Relaxed crystal structures

Cu2HgGeS4 (I-42m), relaxed in r2SCANh:
{"group": "I-42m", "cell": {"a": 5.502, "c": 10.483}, "sites": [["Cu", "4d", 0, 0.5, 0.25], ["Hg", "2a", 0, 0, 0], ["Ge", "2b", 0, 0, 0.5], ["S", "8i", 0.2248, 0.2248, 0.3665]]}

BaCu16Hg7Ge8S32 (P-42m), relaxed in r2SCANh:
{"group": "P-42m", "cell": {"a": 11.155, "c": 10.366}, "sites": [["Ba", "1a", 0, 0, 0], ["Hg", "1d", 0.5, 0.5, 0], ["Hg", "2e", 0.5, 0, 0], ["Hg", "4n", 0.2497, 0.2497, 0.5061], ["Ge", "1c", 0, 0, 0.5], ["Ge", "1b", 0.5, 0.5, 0.5], ["Ge", "2f", 0.5, 0, 0.5], ["Ge", "4n", 0.257, 0.257, -0.0076], ["Cu", "8o", 0.005, 0.2532, 0.2495], ["Cu", "8o", 0.4978, 0.2503, 0.2523], ["S", "4n", 0.1126, 0.1126, 0.366], ["S", "4n", 0.6136, 0.6136, 0.3694], ["S", "8o", 0.6106, 0.1109, 0.3658], ["S", "4n", 0.3691, 0.3691, 0.8617], ["S", "4n", 0.1558, 0.1558, 0.8456], ["S", "8o", 0.8595, 0.3625, 0.87]]}

RbCu16Hg7Ge7PS32 (P-42m), relaxed in r2SCANh:
{"group": "P-42m", "cell": {"a": 11.16, "c": 10.298}, "sites": [["Rb", "1a", 0, 0, 0], ["Hg", "1d", 0.5, 0.5, 0], ["Hg", "2e", 0.5, 0, 0], ["Hg", "4n", 0.2563, 0.2563, 0.5186], ["P", "1c", 0, 0, 0.5], ["Ge", "1b", 0.5, 0.5, 0.5], ["Ge", "2f", 0.5, 0, 0.5], ["Ge", "4n", 0.2541, 0.2541, -0.0099], ["Cu", "8o", 0.0072, 0.2489, 0.2509], ["Cu", "8o", 0.4976, 0.2497, 0.25], ["S", "4n", 0.107, 0.107, 0.3781], ["S", "4n", 0.6137, 0.6137, 0.3683], ["S", "8o", 0.6104, 0.109, 0.364], ["S", "4n", 0.3687, 0.3687, 0.8629], ["S", "4n", 0.1562, 0.1562, 0.8405], ["S", "8o", 0.8605, 0.3601, 0.8691]]}

Cu17Hg7Ge7PS32 (P-42m), relaxed in r2SCANh:
{"group": "P-42m", "cell": {"a": 10.938, "c": 10.448}, "sites": [["Cu", "1a", 0, 0, 0], ["Hg", "1d", 0.5, 0.5, 0], ["Hg", "2e", 0.5, 0, 0], ["Hg", "4n", 0.2552, 0.2552, 0.5064], ["P", "1c", 0, 0, 0.5], ["Ge", "1b", 0.5, 0.5, 0.5], ["Ge", "2f", 0.5, 0, 0.5], ["Ge", "4n", 0.2436, 0.2436, -0.0011], ["Cu", "8o", -0.0018, 0.2428, 0.2483], ["Cu", "8o", 0.5007, 0.2488, 0.2468], ["S", "4n", 0.1067, 0.1067, 0.3774], ["S", "4n", 0.6122, 0.6122, 0.3639], ["S", "8o", 0.6139, 0.1109, 0.3647], ["S", "4n", 0.3596, 0.3596, 0.869], ["S", "4n", 0.1258, 0.1258, 0.8772], ["S", "8o", 0.8643, 0.3598, 0.8646]]}

RaCu16Hg7Ge8S32 (P-42m), relaxed in r2SCANh:
{"group": "P-42m", "cell": {"a": 11.173, "c": 10.363}, "sites": [["Ra", "1a", 0, 0, 0], ["Hg", "1d", 0.5, 0.5, 0], ["Hg", "2e", 0.5, 0, 0], ["Hg", "4n", 0.2497, 0.2497, 0.5059], ["Ge", "1c", 0, 0, 0.5], ["Ge", "1b", 0.5, 0.5, 0.5], ["Ge", "2f", 0.5, 0, 0.5], ["Ge", "4n", 0.258, 0.258, -0.0081], ["Cu", "8o", 0.0053, 0.2539, 0.25], ["Cu", "8o", 0.4978, 0.2501, 0.2525], ["S", "4n", 0.1124, 0.1124, 0.3655], ["S", "4n", 0.6135, 0.6135, 0.3694], ["S", "8o", 0.6104, 0.1109, 0.3661], ["S", "4n", 0.3699, 0.3699, 0.8614], ["S", "4n", 0.1591, 0.1591, 0.842], ["S", "8o", 0.8593, 0.3623, 0.8702]]}
